Relaxed crystal structures

Mo2N3 (P63/mcm), relaxed in r2SCAN:
{"group": "P6_3/mcm", "cell": {"a": 4.955, "c": 18.758}, "sites": [["Mo", "4d", "1/3", "2/3", 0], ["Mo", "12k", 0.3299, 0, 0.1455], ["N", "12k", 0.6615, 0, 0.0771], ["N", "12k", 0.666, 0, 0.2132]]}

Mo11N16 (R-3m), relaxed in r2SCAN:
{"group": "R-3m", "cell": {"a": 5.753, "c": 28.163}, "sites": [["Mo", "9e", 0.5, 0, 0], ["Mo", "6c", 0, 0, 0.0957], ["Mo", "18h", 0.502, 0.498, 0.0981], ["N", "6c", 0, 0, 0.384], ["N", "18h", 0.8319, 0.1681, 0.0509], ["N", "6c", 0, 0, 0.4757], ["N", "18h", 0.8335, 0.1665, 0.1424]]}

Mo5N8 (P2/m), relaxed in r2SCAN:
{"group": "P2/m", "cell": {"a": 5.004, "b": 5.747, "c": 9.432, "beta": 101.63}, "sites": [["Mo", "2k", 0, 0.2254, 0.5], ["Mo", "2m", 0.4173, 0, 0.2133], ["Mo", "2n", 0.4167, 0.5, 0.217], ["Mo", "4o", 0.0909, 0.2507, 0.7938], ["N", "2m", 0.0277, 0, 0.0741], ["N", "2m", 0.1295, 0, 0.3483], ["N", "2n", 0.0282, 0.5, 0.0743], ["N", "2n", 0.1199, 0.5, 0.3512], ["N", "4o", 0.3612, 0.2466, 0.6533], ["N", "4o", 0.4722, 0.2522, 0.9258]]}

Mo13N18 (P-62m), relaxed in r2SCAN:
{"group": "P-62m", "cell": {"a": 4.922, "c": 14.976}, "sites": [["Mo", "1a", 0, 0, 0], ["Mo", "2c", "1/3", "2/3", 0], ["Mo", "4h", "1/3", "2/3", 0.1849], ["Mo", "2e", 0, 0, 0.3665], ["Mo", "4h", "1/3", "2/3", 0.3699], ["N", "6i", 0.334, 0, 0.088], ["N", "6i", 0.6668, 0, 0.2817], ["N", "6i", 0.6669, 0, 0.4539]]}

Mo16N21 (P-62m), relaxed in r2SCAN:
{"group": "P-62m", "cell": {"a": 4.937, "c": 17.763}, "sites": [["Mo", "2e", 0, 0, 0.0821], ["Mo", "4h", "1/3", "2/3", 0.0793], ["Mo", "4h", "1/3", "2/3", 0.2348], ["Mo", "2e", 0, 0, 0.3875], ["Mo", "4h", "1/3", "2/3", 0.3905], ["N", "3f", 0.3355, 0, 0], ["N", "6i", 0.3325, 0, 0.1531], ["N", "6i", 0.6662, 0, 0.3163], ["N", "6i", 0.6672, 0, 0.4611]]}

Mo4N3 (I4/mmm), relaxed in PBEsol:
{"group": "I4/mmm", "cell": {"a": 4.23, "c": 8.407}, "sites": [["Mo", "4c", 0, 0.5, 0], ["Mo", "4e", 0, 0, 0.2634], ["N", "2a", 0, 0, 0], ["N", "4d", 0, 0.5, 0.25]]}

MoN (Pm-3m), relaxed in PBEsol:
{"group": "Pm-3m", "cell": {"a": 4.074}, "sites": [["Mo", "3c", 0, 0.5, 0.5], ["N", "3d", 0.5, 0, 0]]}

Mo5N9 (P-6m2), relaxed in r2SCAN:
{"group": "P-6m2", "cell": {"a": 2.907, "c": 18.234}, "sites": [["Mo", "2h", "1/3", "2/3", 0.0764], ["Mo", "2i", "2/3", "1/3", 0.2883], ["Mo", "1d", "1/3", "2/3", 0.5], ["N", "1a", 0, 0, 0], ["N", "2g", 0, 0, 0.1448], ["N", "2g", 0, 0, 0.2201], ["N", "2g", 0, 0, 0.3564], ["N", "2g", 0, 0, 0.4319]]}

Mo4N5 (C2/m), relaxed in r2SCAN:
{"group": "C2/m", "cell": {"a": 4.924, "b": 8.528, "c": 26.235, "beta": 93.6}, "sites": [["Mo", "4g", 0, 0.3334, 0], ["Mo", "4i", 0.0354, 0, 0.1058], ["Mo", "8j", 0.0354, 0.3333, 0.1057], ["Mo", "8j", 0.0708, 0.3334, 0.2115], ["Mo", "4i", 0.1052, 0, 0.3148], ["Mo", "8j", 0.106, 0.3334, 0.3174], ["Mo", "4i", 0.1416, 0, 0.4247], ["Mo", "8j", 0.1419, 0.3333, 0.4255], ["N", "4i", 0.6848, 0, 0.0554], ["N", "8j", 0.6855, 0.3331, 0.0554], ["N", "4i", 0.7174, 0, 0.1561], ["N", "8j", 0.7196, 0.3325, 0.1561], ["N", "4i", 0.4217, 0, 0.267], ["N", "8j", 0.4231, 0.3338, 0.2671], ["N", "4i", 0.4588, 0, 0.3708], ["N", "8j", 0.4571, 0.3329, 0.3708], ["N", "4i", 0.4915, 0, 0.4739], ["N", "8j", 0.4913, 0.3336, 0.4739]]}

Mo19N27 (P31m), relaxed in r2SCAN:
{"group": "P31m", "cell": {"a": 4.953, "c": 21.633}, "sites": [["Mo", "1a", 0, 0, 0.0603], ["Mo", "2b", "1/3", "2/3", 0.0579], ["Mo", "2b", "1/3", "2/3", 0.1855], ["Mo", "1a", 0, 0, 0.3132], ["Mo", "2b", "1/3", "2/3", 0.3132], ["Mo", "2b", "1/3", "2/3", 0.4409], ["Mo", "1a", 0, 0, 0.5655], ["Mo", "2b", "1/3", "2/3", 0.5688], ["Mo", "1a", 0, 0, 0.6981], ["Mo", "2b", "1/3", "2/3", 0.699], ["Mo", "3c", 0.3335, 0, 0.8786], ["N", "3c", 0.6665, 0, 0.0002], ["N", "3c", 0.6666, 0, 0.1188], ["N", "3c", 0.3341, 0, 0.2525], ["N", "3c", 0.3352, 0, 0.374], ["N", "3c", 0.6673, 0, 0.5081], ["N", "3c", 0.6659, 0, 0.6334], ["N", "3c", 0.6669, 0, 0.7572], ["N", "3c", 0.667, 0, 0.8204], ["N", "3c", 0.6671, 0, 0.9368]]}
